Relaxed crystal structures

Mn3FeAl11 (P1), relaxed in r2SCAN:
{"group": "P1", "cell": {"a": 5.071, "b": 8.775, "c": 4.972, "alpha": 88.03, "beta": 100.2, "gamma": 105.6}, "sites": [["Mn", "1a", 0.3893, 0.1364, 0.3302], ["Mn", "1a", 0.6182, 0.8726, 0.6671], ["Mn", "1a", 0.8665, 0.4097, 0.6697], ["Fe", "1a", 0.1359, 0.5961, 0.3223], ["Al", "1a", 0.0033, 0.0043, -0.0036], ["Al", "1a", 0.5429, 0.1276, 0.8417], ["Al", "1a", 0.4654, 0.8777, 0.157], ["Al", "1a", 0.8933, 0.1292, 0.4713], ["Al", "1a", 0.1117, 0.8754, 0.5223], ["Al", "1a", 0.3433, 0.3712, 0.5842], ["Al", "1a", 0.6565, 0.6352, 0.4179], ["Al", "1a", 0.6966, 0.3833, 0.1519], ["Al", "1a", 0.3074, 0.627, 0.8383], ["Al", "1a", 0.1527, 0.3254, 0.0642], ["Al", "1a", 0.8528, 0.6853, 0.9383]]}

Mn3FeAl11 (P1), no spin, relaxed in r2SCAN:
{"group": "P1", "cell": {"a": 4.968, "b": 8.672, "c": 4.99, "alpha": 90.31, "beta": 100.45, "gamma": 105.08}, "sites": [["Mn", "1a", 0.3893, 0.1364, 0.3302], ["Mn", "1a", 0.6112, 0.8696, 0.6578], ["Mn", "1a", 0.85, 0.4067, 0.715], ["Fe", "1a", 0.1572, 0.6042, 0.2744], ["Al", "1a", 0.0008, 0.0048, -0.0062], ["Al", "1a", 0.5332, 0.1335, 0.8407], ["Al", "1a", 0.4699, 0.8753, 0.1475], ["Al", "1a", 0.8925, 0.1284, 0.4887], ["Al", "1a", 0.1101, 0.8804, 0.5007], ["Al", "1a", 0.3269, 0.3768, 0.5558], ["Al", "1a", 0.6758, 0.6301, 0.4309], ["Al", "1a", 0.7456, 0.3716, 0.2015], ["Al", "1a", 0.2645, 0.6352, 0.7867], ["Al", "1a", 0.1922, 0.3304, 0.0388], ["Al", "1a", 0.8183, 0.6765, 0.9451]]}

Mn2FeAl8 (Cmcm), relaxed in r2SCAN:
{"group": "Cmcm", "cell": {"a": 7.828, "b": 6.515, "c": 12.383}, "sites": [["Mn", "8f", 0, 0.3357, 0.089], ["Fe", "4c", 0, 0.6787, 0.25], ["Al", "4a", 0, 0, 0], ["Al", "16h", 0.1867, 0.6569, 0.0847], ["Al", "8g", 0.2002, 0.3749, 0.25], ["Al", "4c", 0, 0.0501, 0.25]]}

Mn2FeAl8 (Cmcm), no spin, relaxed in r2SCAN:
{"group": "Cmcm", "cell": {"a": 7.634, "b": 6.467, "c": 12.271}, "sites": [["Mn", "8f", 0, 0.3266, 0.0874], ["Fe", "4c", 0, 0.669, 0.25], ["Al", "4a", 0, 0, 0], ["Al", "16h", 0.1822, 0.6538, 0.0842], ["Al", "8g", 0.1907, 0.3627, 0.25], ["Al", "4c", 0, 0.0356, 0.25]]}

Mn2Al9 (C2/m), relaxed in r2SCAN:
{"group": "C2/m", "cell": {"a": 6.636, "b": 7.621, "c": 6.653, "beta": 103.16}, "sites": [["Mn", "4i", 0.3754, 0, 0.158], ["Al", "2a", 0, 0, 0], ["Al", "8j", 0.7098, 0.1845, 0.1778], ["Al", "4i", 0.1441, 0, 0.407], ["Al", "4h", 0, 0.3207, 0.5]]}

MnAl4 (Cmcm), relaxed in r2SCAN:
{"group": "Cmcm", "cell": {"a": 7.638, "b": 6.534, "c": 17.746}, "sites": [["Mn", "4c", 0, 0.7803, 0.25], ["Mn", "8f", 0, 0.4522, 0.1229], ["Al", "8g", 0.1811, 0.4496, 0.25], ["Al", "16h", 0.1869, 0.7777, 0.122], ["Al", "8f", 0, 0.1094, 0.1783], ["Al", "8f", 0, 0.1664, 0.0325], ["Al", "8e", 0.3196, 0, 0]]}

Mn2Al9 (P21/c), relaxed in r2SCAN:
{"group": "P2_1/c", "cell": {"a": 5.025, "b": 12.843, "c": 5.118, "beta": 99.46}, "sites": [["Mn", "4e", 0.3218, 0.1023, 0.3137], ["Al", "2a", 0, 0, 0], ["Al", "4e", 0.4548, 0.0703, 0.8177], ["Al", "4e", 0.846, 0.0836, 0.4715], ["Al", "4e", 0.0612, 0.2168, 0.9356], ["Al", "4e", 0.5738, 0.2472, 0.1182]]}

Mn2Al9 (Amm2), relaxed in r2SCAN:
{"group": "Amm2", "cell": {"a": 13.348, "b": 7.57, "c": 6.476}, "sites": [["Mn", "2a", 0, 0, 0.78], ["Mn", "4c", 0.1699, 0, 0.4561], ["Mn", "2b", 0.5, 0, 0.5422], ["Al", "4d", 0, 0.1824, 0.4507], ["Al", "8f", 0.1725, 0.1866, 0.7816], ["Al", "4c", 0.0953, 0, 0.1119], ["Al", "4c", 0.2878, 0, 0.1625], ["Al", "8f", 0.3361, 0.3238, 0.0085], ["Al", "4c", 0.4012, 0, 0.8574], ["Al", "4e", 0.5, 0.1814, 0.2106]]}

Mn2Al9 (Cmcm), relaxed in r2SCAN:
{"group": "Cmcm", "cell": {"a": 3.881, "b": 43.705, "c": 3.88}, "sites": [["Mn", "4c", 0, 0.7946, 0.25], ["Mn", "4c", 0, 0.6163, 0.25], ["Al", "4c", 0, 0.25, 0.25], ["Al", "4c", 0, 0.7049, 0.25], ["Al", "4c", 0, 0.3398, 0.25], ["Al", "4c", 0, 0.1602, 0.25], ["Al", "4c", 0, 0.8854, 0.25], ["Al", "4c", 0, 0.4293, 0.25], ["Al", "4c", 0, 0.0704, 0.25], ["Al", "4c", 0, 0.9761, 0.25], ["Al", "4c", 0, 0.5228, 0.25]]}
